Relaxed point defects in MgAsCaI (P-3m1)

Each is one defect in a periodic cell, named by the atoms that it adds and removes. Nearby atoms may have rearranged, and its site needn't be the most stable one. Unless it was free, the lattice is the bulk crystal's, which may come from another functional.

One I vacancy (As14Ca14I13Mg14, charge -1), relaxed in r2SCAN+rVV10:
55
Lattice="-8.7232 -7.5545 0 -10.904 3.7773 0 0 0 -14.1597" pbc="T T T"
Mg -13.084 -5.044 -13.226
Mg -15.243 -1.287 -13.223
Mg -2.21 -1.258 -13.223
Mg -10.902 -1.224 -13.23
Mg -6.547 -1.249 -13.225
Mg -8.707 2.501 -13.23
Mg -8.729 -5.038 -13.067
As -10.963 -6.327 -12.419
As -17.398 -2.562 -12.41
As -13.061 -2.521 -12.405
As -4.385 -2.544 -12.402
As -8.74 -2.448 -12.418
As -10.926 1.293 -12.409
As -6.536 1.251 -12.405
Ca -8.722 -7.452 -10.67
Ca -15.237 -3.789 -10.666
Ca -10.819 -3.815 -10.673
Ca -6.62 -3.828 -10.677
Ca -8.737 0.016 -10.656
Ca -4.38 -0.01 -10.659
Ca -13.088 0.004 -10.64
I -13.03 -5.048 -8.817
I -15.328 -1.267 -8.804
I -10.889 -1.31 -8.808
I -6.574 -1.303 -8.807
I -2.159 -1.219 -8.815
I -8.737 2.569 -8.827
I -10.881 -6.284 -5.361
I -17.456 -2.494 -5.367
I -13.077 -2.524 -5.372
I -8.722 -2.533 -5.364
I -4.366 -2.51 -5.365
I -10.889 1.27 -5.369
I -6.538 1.267 -5.353
Ca -19.62 -3.774 -3.495
Ca -15.263 -3.765 -3.524
Ca -10.9 -3.773 -3.498
Ca -6.543 -3.774 -3.498
Ca -13.076 0.001 -3.521
Ca -8.721 0.002 -3.519
Ca -4.356 0.004 -3.519
As -13.087 -5.03 -1.77
As -10.901 -1.263 -1.777
As -6.538 -1.255 -1.77
As -2.174 -1.265 -1.768
As -15.261 -1.247 -1.769
As -8.722 2.52 -1.777
As -8.718 -5.034 -1.701
Mg -10.912 -6.298 -0.923
Mg -17.44 -2.524 -0.923
Mg -13.086 -2.517 -0.948
Mg -8.731 -2.506 -0.925
Mg -4.365 -2.513 -0.947
Mg -10.904 1.264 -0.949
Mg -6.543 1.263 -0.949

One As vacancy (As13Ca14I14Mg14, charge +3), relaxed in r2SCAN+rVV10:
55
Lattice="-8.7232 -7.5545 0 -10.904 3.7773 0 0 0 -14.1597" pbc="T T T"
Mg -13.139 -4.983 -13.174
Mg -10.978 -1.285 -13.157
Mg -2.129 -1.311 -13.155
Mg -15.252 -1.191 -13.157
Mg -6.471 -1.25 -13.171
Mg -8.746 2.44 -13.173
Mg -8.726 -5.039 -12.818
As -10.926 -6.295 -12.443
As -17.44 -2.536 -12.442
As -13.128 -2.506 -12.367
As -8.717 -2.504 -12.439
As -4.329 -2.491 -12.365
As -10.896 1.217 -12.368
As -6.542 1.257 -12.402
Ca -15.26 -3.798 -10.549
Ca -10.992 -3.752 -10.53
Ca -6.478 -3.724 -10.533
Ca -13.087 -0.002 -10.518
Ca -8.71 0.013 -10.549
Ca -4.383 0.003 -10.549
Ca -10.889 3.687 -10.532
I -8.724 -5.042 -8.862
I -15.303 -1.276 -8.773
I -10.878 -1.279 -8.77
I -2.182 -1.229 -8.772
I -13.091 -5.06 -8.737
I -6.555 -1.26 -8.748
I -8.708 2.525 -8.741
I -13.283 -2.434 -5.525
I -4.19 -2.388 -5.521
I -10.865 1.052 -5.518
I -6.538 1.26 -5.435
I -10.799 -6.223 -5.327
I -8.715 -2.635 -5.319
I -17.554 -2.464 -5.326
Ca -11.189 -3.612 -3.779
Ca -6.253 -3.616 -3.777
Ca -10.907 3.457 -3.773
Ca -15.32 -3.795 -3.65
Ca -13.083 0.001 -3.619
Ca -8.678 -0.039 -3.647
Ca -4.346 0.053 -3.649
As -13.1 -4.995 -1.816
As -10.944 -1.294 -1.804
As -6.498 -1.278 -1.81
As -2.138 -1.268 -1.806
As -15.278 -1.214 -1.804
As -8.751 2.483 -1.814
Mg -6.54 1.257 -0.958
Mg -11.255 -6.484 -0.852
Mg -13.126 -2.502 -0.918
Mg -4.328 -2.495 -0.914
Mg -10.9 1.223 -0.917
Mg -17.103 -2.726 -0.85
Mg -8.718 -2.119 -0.85

One As vacancy (As13Ca14I14Mg14, charge -1), relaxed in r2SCAN+rVV10:
55
Lattice="-8.7232 -7.5545 0 -10.904 3.7773 0 0 0 -14.1597" pbc="T T T"
Mg -12.988 -5.049 -13.263
Mg -2.181 -1.191 -13.266
Mg -15.335 -1.284 -13.242
Mg -6.588 -1.286 -13.239
Mg -10.906 -1.243 -13.235
Mg -8.683 2.507 -13.246
Mg -8.68 -4.966 -13.14
As -10.837 -6.258 -12.401
As -17.462 -2.523 -12.368
As -13.097 -2.509 -12.409
As -4.36 -2.509 -12.412
As -10.898 1.286 -12.402
As -6.493 1.262 -12.415
As -8.74 -2.475 -12.324
Ca -15.245 -3.777 -10.656
Ca -13.086 0.019 -10.675
Ca -4.341 0.011 -10.665
Ca -8.71 -7.542 -10.627
Ca -10.901 -3.762 -10.616
Ca -6.531 -3.757 -10.607
Ca -8.712 0.025 -10.632
I -13.076 -5.046 -8.789
I -8.715 -5.026 -8.771
I -15.25 -1.253 -8.811
I -2.183 -1.255 -8.8
I -10.914 -1.237 -8.807
I -6.523 -1.233 -8.794
I -8.7 2.533 -8.787
I -13.196 -2.485 -5.374
I -8.733 -2.545 -5.355
I -10.903 1.129 -5.404
I -10.823 -6.256 -5.253
I -17.472 -2.523 -5.324
I -4.395 -2.494 -5.346
I -6.536 1.25 -5.322
Ca -11.007 -3.626 -3.557
Ca -10.846 3.561 -3.572
Ca -15.299 -3.801 -3.47
Ca -6.569 -3.772 -3.479
Ca -8.715 -0.054 -3.468
Ca -13.142 0.019 -3.497
Ca -4.335 0.004 -3.476
As -12.938 -5.05 -1.756
As -10.985 -1.191 -1.764
As -2.191 -1.221 -1.768
As -8.654 2.405 -1.769
As -15.415 -1.306 -1.741
As -6.58 -1.317 -1.747
Mg -10.416 -6.126 -1.063
Mg -8.884 -2.718 -1.012
Mg -17.835 -2.602 -1.029
Mg -13.134 -2.512 -0.951
Mg -4.37 -2.537 -0.963
Mg -6.453 1.207 -0.965
Mg -10.92 1.298 -0.95

One As vacancy (As13Ca14I14Mg14, charge +2, atomic moments summing to 0.2 μB), relaxed in r2SCAN+rVV10:
55
Lattice="-8.7232 -7.5545 0 -10.904 3.7773 0 0 0 -14.1597" pbc="T T T"
Mg -13.106 -5.019 -13.19
Mg -10.946 -1.276 -13.181
Mg -6.515 -1.261 -13.188
Mg -2.154 -1.286 -13.18
Mg -15.263 -1.225 -13.179
Mg -8.731 2.484 -13.191
Mg -8.727 -5.041 -13.037
As -10.905 -6.294 -12.419
As -17.452 -2.521 -12.42
As -13.111 -2.516 -12.38
As -8.725 -2.522 -12.422
As -4.347 -2.504 -12.378
As -10.897 1.237 -12.382
As -6.542 1.255 -12.402
Ca -15.252 -3.794 -10.578
Ca -10.941 -3.772 -10.566
Ca -6.523 -3.757 -10.566
Ca -13.087 -0.002 -10.564
Ca -8.719 0.017 -10.576
Ca -4.382 -0.01 -10.576
Ca -10.898 3.742 -10.566
I -13.084 -5.059 -8.768
I -8.73 -5.042 -8.811
I -15.289 -1.272 -8.791
I -10.889 -1.273 -8.788
I -6.556 -1.26 -8.765
I -2.182 -1.244 -8.785
I -8.712 2.525 -8.768
I -13.239 -2.453 -5.473
I -4.228 -2.415 -5.479
I -10.872 1.106 -5.483
I -6.539 1.264 -5.393
I -10.824 -6.252 -5.32
I -8.718 -2.597 -5.322
I -17.521 -2.479 -5.322
Ca -11.128 -3.65 -3.709
Ca -6.317 -3.646 -3.708
Ca -10.9 3.525 -3.702
Ca -15.307 -3.784 -3.588
Ca -13.079 0.004 -3.587
Ca -8.696 -0.031 -3.589
Ca -4.344 0.038 -3.589
As -13.069 -5.023 -1.787
As -10.931 -1.296 -1.784
As -6.528 -1.288 -1.785
As -15.294 -1.224 -1.783
As -2.147 -1.248 -1.784
As -8.738 2.518 -1.785
Mg -11.015 -6.358 -0.896
Mg -17.335 -2.583 -0.895
Mg -13.122 -2.514 -0.918
Mg -4.341 -2.496 -0.914
Mg -8.728 -2.383 -0.897
Mg -10.894 1.235 -0.918
Mg -6.539 1.253 -0.945

One Ca vacancy (As14Ca13I14Mg14, charge -1, atomic moments summing to 0.5 μB), relaxed in r2SCAN+rVV10:
55
Lattice="-8.7232 -7.5545 0 -10.904 3.7773 0 0 0 -14.1597" pbc="T T T"
Mg -13.126 -5.003 -13.244
Mg -10.878 -1.292 -13.246
Mg -15.223 -1.203 -13.24
Mg -6.536 -1.25 -13.198
Mg -8.716 -5.112 -13.141
Mg -2.08 -1.192 -13.121
Mg -8.797 2.571 -13.133
As -10.987 -6.247 -12.444
As -17.363 -2.474 -12.438
As -13.092 -2.507 -12.414
As -8.708 -2.548 -12.405
As -4.335 -2.489 -12.402
As -10.903 1.171 -12.444
As -6.566 1.268 -12.404
Ca -15.333 -3.785 -10.572
Ca -10.877 -3.836 -10.576
Ca -6.568 -3.83 -10.566
Ca -8.759 0.03 -10.572
Ca -4.304 0.001 -10.565
Ca -13.054 0.051 -10.574
I -8.715 -5.11 -8.872
I -8.77 2.533 -8.856
I -13.11 -5.028 -8.798
I -15.25 -1.255 -8.8
I -10.91 -1.292 -8.793
I -6.545 -1.269 -8.815
I -2.152 -1.242 -8.845
I -10.902 -6.305 -5.381
I -17.461 -2.501 -5.383
I -13.087 -2.508 -5.377
I -8.717 -2.515 -5.376
I -4.361 -2.506 -5.37
I -10.891 1.273 -5.386
I -6.547 1.265 -5.37
Ca -15.282 -3.768 -3.57
Ca -10.898 -3.784 -3.567
Ca -13.072 0.021 -3.572
Ca -8.723 0 -3.55
Ca -8.725 -7.547 -3.531
Ca -6.543 -3.767 -3.548
Ca -4.362 0.009 -3.549
As -13.123 -5.026 -1.806
As -8.724 -5.048 -1.768
As -10.893 -1.291 -1.812
As -6.541 -1.256 -1.762
As -15.252 -1.23 -1.799
As -2.167 -1.248 -1.759
As -8.74 2.523 -1.763
Mg -13.087 -2.511 -0.974
Mg -10.935 -6.272 -0.937
Mg -8.71 -2.553 -0.939
Mg -17.428 -2.505 -0.938
Mg -4.334 -2.479 -0.933
Mg -10.908 1.219 -0.935
Mg -6.581 1.27 -0.935

One interstitial I atom (As14Ca14I15Mg14, charge +1), loosely relaxed in r2SCAN+rVV10:
57
Lattice="-8.7232 -7.5545 0 -10.904 3.7773 0 0 0 -14.1597" pbc="T T T"
Mg -15.229 -1.285 -13.268
Mg -2.153 -1.265 -13.283
Mg -6.53 -1.25 -13.253
Mg -8.691 2.497 -13.264
Mg -13.067 -5.041 -13.234
Mg -8.714 -5.038 -13.238
Mg -10.884 -1.31 -13.247
As -4.307 -2.504 -12.459
As -10.882 1.206 -12.46
As -10.871 -6.304 -12.4
As -17.432 -2.523 -12.407
As -13.061 -2.545 -12.401
As -8.694 -2.536 -12.386
As -6.529 1.255 -12.407
Ca -6.344 -3.734 -10.836
Ca -10.834 3.583 -10.844
Ca -13.069 -0.063 -10.723
Ca -8.716 -0.013 -10.661
Ca -4.327 0.05 -10.718
Ca -15.272 -3.783 -10.644
Ca -10.88 -3.785 -10.571
I -15.231 -1.258 -8.851
I -13.147 -5.031 -8.801
I -2.314 -1.397 -8.795
I -10.945 -1.193 -8.816
I -6.451 -1.138 -8.791
I -8.719 2.473 -8.842
I -9.476 -6.231 -8.377
I -8.145 -3.817 -8.402
I -17.467 -2.502 -5.387
I -13.084 -2.513 -5.396
I -4.394 -2.524 -5.374
I -10.91 1.301 -5.388
I -6.562 1.271 -5.375
I -11.021 -6.282 -5.183
I -8.78 -2.417 -5.175
Ca -15.256 -3.769 -3.575
Ca -13.08 0.002 -3.584
Ca -8.723 -7.548 -3.538
Ca -6.544 -3.784 -3.53
Ca -10.959 -3.743 -3.475
Ca -4.446 -0.034 -3.502
Ca -8.734 0.095 -3.5
As -13.095 -5.035 -1.759
As -8.723 -5.036 -1.767
As -15.261 -1.265 -1.79
As -10.909 -1.255 -1.766
As -6.551 -1.257 -1.761
As -2.178 -1.262 -1.795
As -8.718 2.539 -1.773
Mg -10.904 -6.296 -0.981
Mg -17.446 -2.505 -0.971
Mg -13.084 -2.516 -0.962
Mg -8.719 -2.517 -0.973
Mg -4.352 -2.521 -0.993
Mg -10.906 1.255 -0.987
Mg -6.534 1.271 -0.957

One interstitial I atom (As14Ca14I15Mg14, charge -1), relaxed in r2SCAN+rVV10:
57
Lattice="-8.7232 -7.5545 0 -10.904 3.7773 0 0 0 -14.1597" pbc="T T T"
Mg -13.068 -5.063 -13.227
Mg -8.719 -5.08 -13.198
Mg -15.296 -1.266 -13.226
Mg -6.545 -1.263 -13.246
Mg -10.894 -1.233 -13.228
Mg -2.152 -1.236 -13.201
Mg -8.763 2.53 -13.2
As -4.359 -2.506 -12.451
As -6.557 1.256 -12.45
As -10.895 -6.296 -12.375
As -17.454 -2.528 -12.373
As -13.084 -2.517 -12.428
As -8.718 -2.529 -12.448
As -10.911 1.27 -12.376
Ca -15.196 -3.77 -10.716
Ca -10.949 -3.718 -10.715
Ca -6.469 -3.732 -10.706
Ca -13.116 -0.062 -10.713
Ca -8.723 -0.09 -10.705
Ca -4.442 0.043 -10.706
Ca -0.002 -0.002 -10.182
I -8.723 -4.61 -8.958
I -2.559 -1.466 -8.954
I -8.351 2.294 -8.954
I -13.013 -5.029 -8.839
I -15.298 -1.33 -8.839
I -6.544 -1.264 -8.825
I -10.953 -1.199 -8.838
I 0 -0.001 -7.082
I -8.677 -2.578 -5.328
I -13.085 -2.511 -5.341
I -4.332 -2.447 -5.327
I -6.615 1.252 -5.328
I -11.278 -6.071 -5.212
I -17.069 -2.31 -5.212
I -10.906 0.833 -5.206
Ca -8.723 -7.551 -3.987
Ca -15.186 -3.82 -3.46
Ca -10.906 -3.687 -3.462
Ca -6.513 -3.715 -3.453
Ca -8.679 -0.059 -3.451
Ca -13.161 -0.045 -3.459
Ca -4.433 -0.007 -3.451
As -8.718 -5.047 -1.791
As -2.176 -1.249 -1.792
As -8.734 2.519 -1.791
As -13.071 -5.034 -1.717
As -15.271 -1.272 -1.716
As -6.545 -1.26 -1.739
As -10.911 -1.247 -1.719
Mg -10.866 -6.307 -0.967
Mg -17.478 -2.542 -0.967
Mg -10.91 1.304 -0.969
Mg -13.084 -2.515 -0.921
Mg -8.736 -2.544 -0.939
Mg -4.334 -2.512 -0.94
Mg -6.56 1.285 -0.939

One interstitial As atom (As15Ca14I14Mg14, charge +1), loosely relaxed in r2SCAN+rVV10:
57
Lattice="-8.7232 -7.5545 0 -10.904 3.7773 0 0 0 -14.1597" pbc="T T T"
Mg -13.192 -4.975 -13.319
Mg -8.717 -4.998 -13.304
Mg -10.899 -1.376 -13.314
Mg -6.545 -1.261 -13.282
Mg -2.202 -1.26 -13.289
Mg -15.194 -1.176 -13.327
Mg -8.695 2.474 -13.287
As -13.124 -2.507 -12.463
As -4.359 -2.483 -12.451
As -11.017 -6.194 -12.439
As -17.316 -2.483 -12.427
As -8.711 -2.537 -12.443
As -10.892 1.117 -12.42
As -6.556 1.244 -12.446
As -8.724 -7.522 -12.078
Ca -15.212 -3.786 -10.656
Ca -6.497 -3.761 -10.67
Ca -10.931 -3.728 -10.658
Ca -13.116 -0.051 -10.671
Ca -8.723 -0.064 -10.665
Ca -4.415 0.032 -10.671
Ca -10.884 3.743 -9.123
I -13.029 -5.042 -8.815
I -15.298 -1.31 -8.816
I -6.543 -1.278 -8.824
I -10.94 -1.217 -8.818
I -8.728 -4.656 -8.683
I -2.552 -1.465 -8.679
I -8.348 2.289 -8.666
I -10.882 -6.305 -5.43
I -17.473 -2.526 -5.433
I -13.087 -2.513 -5.425
I -8.738 -2.469 -5.392
I -4.391 -2.532 -5.386
I -6.498 1.246 -5.376
I -10.899 1.293 -5.437
Ca -8.724 -7.552 -3.561
Ca -15.27 -3.77 -3.613
Ca -10.91 -3.774 -3.613
Ca -6.565 -3.775 -3.595
Ca -13.082 0.008 -3.613
Ca -8.722 0.023 -3.589
Ca -4.342 -0.006 -3.586
As -13.101 -5.026 -1.839
As -8.721 -5.043 -1.808
As -10.904 -1.269 -1.836
As -6.546 -1.255 -1.826
As -15.267 -1.238 -1.843
As -2.168 -1.246 -1.8
As -8.734 2.522 -1.803
Mg -13.099 -2.506 -1.054
Mg -10.925 -6.266 -1
Mg -17.422 -2.513 -1.002
Mg -8.712 -2.511 -1.029
Mg -4.366 -2.487 -1.029
Mg -10.907 1.238 -0.992
Mg -6.548 1.25 -1.029

One interstitial As atom (As15Ca14I14Mg14, charge +3), loosely relaxed in r2SCAN+rVV10:
57
Lattice="-8.7232 -7.5545 0 -10.904 3.7773 0 0 0 -14.1597" pbc="T T T"
Mg -13.124 -5.063 -13.1
Mg -8.724 -5.045 -13.098
Mg -15.342 -1.262 -13.099
Mg -10.985 -1.264 -13.117
Mg -6.589 -1.326 -13.105
Mg -2.181 -1.27 -13.112
Mg -8.759 2.443 -13.112
As -10.905 -6.289 -12.339
As -17.482 -2.57 -12.301
As -13.172 -2.526 -12.336
As -8.791 -2.532 -12.305
As -4.382 -2.526 -12.304
As -10.942 1.233 -12.31
As -6.57 1.187 -12.331
Ca -6.585 -3.798 -10.674
Ca -15.316 -3.86 -10.539
Ca -10.99 -3.757 -10.537
Ca -13.092 0.02 -10.519
Ca -8.818 -0.019 -10.522
Ca -4.339 -0.007 -10.539
Ca -10.918 3.701 -10.519
I -13.127 -5.062 -8.721
I -8.747 -5.043 -8.702
I -15.333 -1.279 -8.706
I -10.967 -1.288 -8.691
I -6.571 -1.305 -8.706
I -2.21 -1.262 -8.692
I -8.743 2.479 -8.691
Ca -6.579 -3.799 -6.75
I -10.91 -6.292 -5.316
I -17.477 -2.647 -5.271
I -13.162 -2.536 -5.318
I -8.853 -2.496 -5.276
I -4.298 -2.491 -5.288
I -10.941 1.232 -5.348
I -6.566 1.196 -5.323
Ca -15.271 -3.862 -3.515
Ca -11.001 -3.801 -3.516
Ca -13.067 -0.03 -3.511
Ca -8.779 0.023 -3.516
Ca -4.372 0.017 -3.521
Ca -10.971 3.701 -3.512
As -6.592 -3.831 -2.728
As -13.118 -5.065 -1.689
As -8.633 -4.998 -1.705
As -6.594 -1.416 -1.719
As -10.988 -1.276 -1.701
As -2.191 -1.256 -1.698
As -15.428 -1.208 -1.71
As -8.739 2.45 -1.7
Mg -10.938 1.235 -0.861
Mg -10.997 -6.349 -0.833
Mg -17.471 -2.654 -0.807
Mg -13.085 -2.574 -0.836
Mg -8.855 -2.487 -0.815
Mg -4.321 -2.476 -0.815
Mg -6.57 1.28 -0.835

One interstitial As atom (As15Ca14I14Mg14, charge -1), relaxed in r2SCAN+rVV10:
57
Lattice="-8.7232 -7.5545 0 -10.904 3.7773 0 0 0 -14.1597" pbc="T T T"
Mg -8.713 -5.122 -13.426
Mg -10.852 -1.307 -13.253
Mg -6.559 -1.315 -13.255
Mg -13.147 -5.032 -13.166
Mg -15.195 -1.282 -13.18
Mg -2.204 -1.364 -13.149
Mg -8.746 2.401 -13.131
As -8.712 -2.585 -12.429
As -4.395 -2.574 -12.374
As -13.035 -2.549 -12.369
As -10.924 1.186 -12.357
As -6.551 1.184 -12.351
As -10.943 -6.384 -12.31
As -17.396 -2.624 -12.304
Ca -10.871 -3.838 -10.658
Ca -6.579 -3.844 -10.676
Ca -15.273 -3.846 -10.579
Ca -13.075 -0.071 -10.604
Ca -8.722 -0.101 -10.619
Ca -4.367 -0.065 -10.598
Ca -10.895 3.727 -10.622
I -13.068 -5.078 -8.79
I -8.725 -5.09 -8.801
I -15.299 -1.287 -8.809
I -10.904 -1.335 -8.779
I -6.541 -1.345 -8.789
I -2.157 -1.328 -8.791
I -8.738 2.419 -8.781
I -13.326 -2.337 -5.501
I -4.133 -2.328 -5.488
I -10.895 -6.254 -5.42
I -17.489 -2.51 -5.425
I -8.724 -2.418 -5.434
I -6.536 1.304 -5.38
I -10.878 1.482 -5.212
Ca -11.127 -3.59 -3.866
Ca -6.325 -3.621 -3.865
Ca -15.34 -3.75 -3.534
Ca -13.029 0.058 -3.5
Ca -8.717 0.054 -3.52
Ca -4.352 0.093 -3.527
Ca -8.743 -7.159 -3.26
As -13.24 -5.016 -1.755
As -15.095 -1.291 -1.754
As -10.879 -1.174 -1.8
As -6.513 -1.202 -1.814
As -9.909 -4.792 -1.706
As -7.508 -4.821 -1.678
As -2.231 -1.306 -1.72
As -8.753 2.454 -1.721
Mg -8.697 -2.532 -1.05
Mg -4.418 -2.58 -0.958
Mg -12.966 -2.536 -0.959
Mg -6.593 1.249 -0.929
Mg -10.946 1.278 -0.937
Mg -11.316 -6.537 -0.75
Mg -17.023 -2.804 -0.743

One interstitial As atom (As15Ca14I14Mg14, charge -3), loosely relaxed in r2SCAN+rVV10:
57
Lattice="-8.7232 -7.5545 0 -10.904 3.7773 0 0 0 -14.1597" pbc="T T T"
Mg -8.705 -5.105 -13.264
Mg -2.136 -1.208 -13.261
Mg -8.787 2.529 -13.264
Mg -13.156 -5.009 -13.201
Mg -10.888 -1.333 -13.2
Mg -6.542 -1.26 -13.203
Mg -15.21 -1.215 -13.202
As -8.691 -2.572 -12.398
As -13.087 -2.515 -12.395
As -4.334 -2.467 -12.399
As -6.598 1.261 -12.399
As -11.105 -6.163 -12.264
As -17.232 -2.416 -12.26
As -10.909 1.022 -12.256
Ca -19.623 -3.776 -10.932
Ca -10.934 -3.797 -10.626
Ca -6.477 -3.799 -10.644
Ca -15.265 -3.739 -10.62
Ca -13.049 -0.025 -10.621
Ca -8.766 -0.047 -10.641
Ca -4.381 0.07 -10.641
I -8.701 -5.094 -8.859
I -2.142 -1.218 -8.861
I -8.783 2.53 -8.854
I -6.541 -1.264 -8.831
I -13.118 -5.006 -8.731
I -10.897 -1.311 -8.73
I -15.223 -1.242 -8.733
I -8.735 -2.464 -5.432
I -4.406 -2.533 -5.43
I -6.51 1.231 -5.432
I -10.849 -6.305 -5.307
I -17.485 -2.559 -5.304
I -13.086 -2.511 -5.332
I -10.93 1.319 -5.306
Ca -15.249 -3.845 -3.521
Ca -6.581 -3.75 -3.541
Ca -10.862 -3.729 -3.521
Ca -13.153 0.024 -3.519
Ca -8.696 0.022 -3.538
Ca -4.364 -0.037 -3.543
Ca -0.007 0.001 -3.231
As -8.721 -4.798 -1.906
As -2.398 -1.359 -1.903
As -8.525 2.387 -1.899
As -13.031 -5.037 -1.763
As -15.296 -1.308 -1.763
As -6.542 -1.26 -1.768
As -10.938 -1.204 -1.765
Mg -4.419 -2.56 -0.96
Mg -13.087 -2.515 -0.959
Mg -8.741 -2.442 -0.962
Mg -6.473 1.234 -0.962
Mg -10.842 -6.306 -0.898
Mg -17.493 -2.569 -0.9
Mg -10.925 1.329 -0.899
As -0.001 0 -0.001

One interstitial As atom (As15Ca14I14Mg14, charge +2, atomic moments summing to 0.5 μB), loosely relaxed in r2SCAN+rVV10:
57
Lattice="-8.7232 -7.5545 0 -10.904 3.7773 0 0 0 -14.1597" pbc="T T T"
Mg -13.146 -4.995 -13.329
Mg -8.729 -4.981 -13.34
Mg -10.906 -1.332 -13.327
Mg -6.547 -1.261 -13.299
Mg -2.209 -1.282 -13.321
Mg -15.22 -1.212 -13.332
Mg -8.676 2.47 -13.331
As -10.901 -6.281 -12.483
As -17.452 -2.537 -12.479
As -13.113 -2.51 -12.492
As -8.728 -2.518 -12.476
As -4.367 -2.511 -12.48
As -10.888 1.253 -12.468
As -6.533 1.252 -12.477
As -8.706 -7.517 -11.65
Ca -15.234 -3.773 -10.674
Ca -10.935 -3.747 -10.678
Ca -6.508 -3.749 -10.68
Ca -13.096 -0.038 -10.686
Ca -8.73 -0.048 -10.681
Ca -4.403 0.025 -10.688
I -13.056 -5.039 -8.856
I -15.286 -1.284 -8.858
I -6.542 -1.26 -8.859
I -10.93 -1.237 -8.855
I -8.727 -4.827 -8.812
I -2.35 -1.352 -8.835
I -8.539 2.404 -8.803
Ca -19.622 -3.777 -7.552
I -10.865 -6.308 -5.473
I -17.477 -2.538 -5.476
I -13.087 -2.515 -5.452
I -8.741 -2.488 -5.456
I -4.379 -2.534 -5.456
I -10.909 1.298 -5.476
I -6.509 1.254 -5.451
Ca -15.232 -3.809 -3.628
Ca -10.9 -3.732 -3.627
Ca -6.567 -3.736 -3.63
Ca -13.132 -0.012 -3.627
Ca -8.681 0.002 -3.627
Ca -4.38 -0.038 -3.624
Ca -10.905 3.773 -3.498
As -13.071 -5.042 -1.858
As -8.726 -5.029 -1.86
As -15.29 -1.265 -1.856
As -6.545 -1.259 -1.853
As -2.183 -1.263 -1.851
As -10.91 -1.243 -1.859
As -8.715 2.511 -1.858
Mg -10.905 -6.291 -1.05
Mg -17.453 -2.523 -1.055
Mg -13.095 -2.512 -1.066
Mg -8.722 -2.495 -1.047
Mg -4.378 -2.511 -1.042
Mg -6.525 1.246 -1.045
Mg -10.901 1.259 -1.042

One interstitial As atom (As15Ca14I14Mg14, charge -2, atomic moments summing to 0.5 μB), relaxed in r2SCAN+rVV10:
57
Lattice="-8.7232 -7.5545 0 -10.904 3.7773 0 0 0 -14.1597" pbc="T T T"
Mg -2.212 -1.182 -13.275
Mg -8.715 2.557 -13.275
Mg -8.712 -5.094 -13.175
Mg -13.155 -4.984 -13.194
Mg -10.889 -1.277 -13.229
Mg -6.548 -1.259 -13.205
Mg -15.207 -1.206 -13.197
As -13.071 -2.477 -12.393
As -8.713 -2.53 -12.389
As -4.351 -2.465 -12.398
As -10.912 1.175 -12.36
As -6.58 1.268 -12.403
As -11.102 -6.162 -12.261
As -17.237 -2.41 -12.257
Ca -8.721 -7.514 -10.84
Ca -8.742 0.011 -10.654
Ca -10.941 -3.766 -10.611
Ca -6.486 -3.776 -10.621
Ca -15.255 -3.721 -10.594
Ca -13.074 0.032 -10.635
Ca -4.385 0.076 -10.615
I -8.716 -5.059 -8.835
I -10.906 -1.242 -8.761
I -6.564 -1.238 -8.789
I -2.143 -1.205 -8.845
I -8.778 2.545 -8.842
I -13.122 -4.982 -8.694
I -15.2 -1.21 -8.714
I -6.506 1.206 -5.468
I -4.428 -2.565 -5.449
I -13.065 -2.537 -5.376
I -8.724 -2.532 -5.401
I -10.853 -6.319 -5.322
I -17.486 -2.571 -5.316
I -10.913 1.285 -5.328
Ca -4.375 -0.054 -3.569
Ca -8.688 -0.01 -3.551
Ca -15.244 -3.851 -3.548
Ca -10.888 -3.786 -3.509
Ca -6.556 -3.808 -3.527
Ca -13.144 0 -3.542
Ca -10.908 3.738 -3.322
As -2.392 -1.365 -1.905
As -8.527 2.387 -1.902
As -13.05 -5.043 -1.76
As -8.718 -4.951 -1.803
As -15.278 -1.311 -1.764
As -6.558 -1.299 -1.769
As -10.917 -1.246 -1.773
Mg -4.422 -2.569 -0.965
Mg -13.081 -2.516 -0.957
Mg -6.474 1.209 -0.968
Mg -10.917 1.319 -0.988
Mg -10.914 -6.333 -0.887
Mg -17.418 -2.594 -0.888
Mg -8.74 -2.498 -0.934
As -0.001 0 -0.001

One interstitial Ca atom (As14Ca15I14Mg14, charge +2), relaxed in r2SCAN+rVV10:
57
Lattice="-8.7232 -7.5545 0 -10.904 3.7773 0 0 0 -14.1597" pbc="T T T"
Mg -13.094 -5.039 -13.233
Mg -8.724 -5.025 -13.224
Mg -15.264 -1.255 -13.233
Mg -10.901 -1.267 -13.233
Mg -6.544 -1.262 -13.201
Mg -2.193 -1.268 -13.223
Mg -8.713 2.508 -13.224
As -10.914 -6.29 -12.401
As -17.439 -2.513 -12.402
As -13.086 -2.517 -12.422
As -8.727 -2.528 -12.384
As -4.352 -2.516 -12.383
As -10.904 1.25 -12.401
As -6.55 1.266 -12.384
Ca -8.724 -7.553 -10.838
Ca -10.963 -3.758 -10.654
Ca -15.223 -3.738 -10.656
Ca -13.074 -0.058 -10.652
Ca -6.483 -3.752 -10.648
Ca -8.733 -0.065 -10.647
Ca -4.415 0.04 -10.648
I -13.095 -5.036 -8.786
I -8.727 -5.034 -8.822
I -15.263 -1.26 -8.784
I -10.906 -1.27 -8.785
I -6.545 -1.262 -8.791
I -2.185 -1.264 -8.82
I -8.723 2.516 -8.822
Ca -0.001 0 -7.083
I -13.083 -2.516 -5.378
I -8.722 -2.508 -5.381
I -4.366 -2.518 -5.381
I -6.536 1.258 -5.38
I -10.907 -6.293 -5.345
I -17.444 -2.514 -5.345
I -10.901 1.258 -5.344
Ca -15.213 -3.816 -3.52
Ca -10.896 -3.712 -3.52
Ca -6.555 -3.719 -3.513
Ca -13.146 -0.025 -3.519
Ca -8.667 -0.02 -3.511
Ca -4.406 -0.039 -3.511
Ca -0.001 -0.001 -3.328
As -13.079 -5.043 -1.782
As -8.726 -5.027 -1.766
As -15.276 -1.261 -1.783
As -2.19 -1.265 -1.765
As -10.902 -1.249 -1.782
As -8.715 2.513 -1.766
As -6.543 -1.26 -1.744
Mg -13.086 -2.515 -0.964
Mg -10.916 -6.286 -0.943
Mg -17.436 -2.509 -0.944
Mg -8.728 -2.51 -0.933
Mg -4.365 -2.523 -0.933
Mg -10.905 1.248 -0.943
Mg -6.535 1.262 -0.933
